Relaxed crystal structures

PmN (Fm-3m), relaxed in r2SCAN:
{"group": "Fm-3m", "cell": {"a": 5.103}, "sites": [["Pm", "4a", 0, 0, 0], ["N", "4b", 0.5, 0.5, 0.5]]}

LaN (R3m), relaxed in r2SCAN:
{"group": "R3m", "cell": {"a": 3.76, "c": 9.192}, "sites": [["La", "3a", 0, 0, 0], ["N", "3a", 0, 0, 0.5279]]}
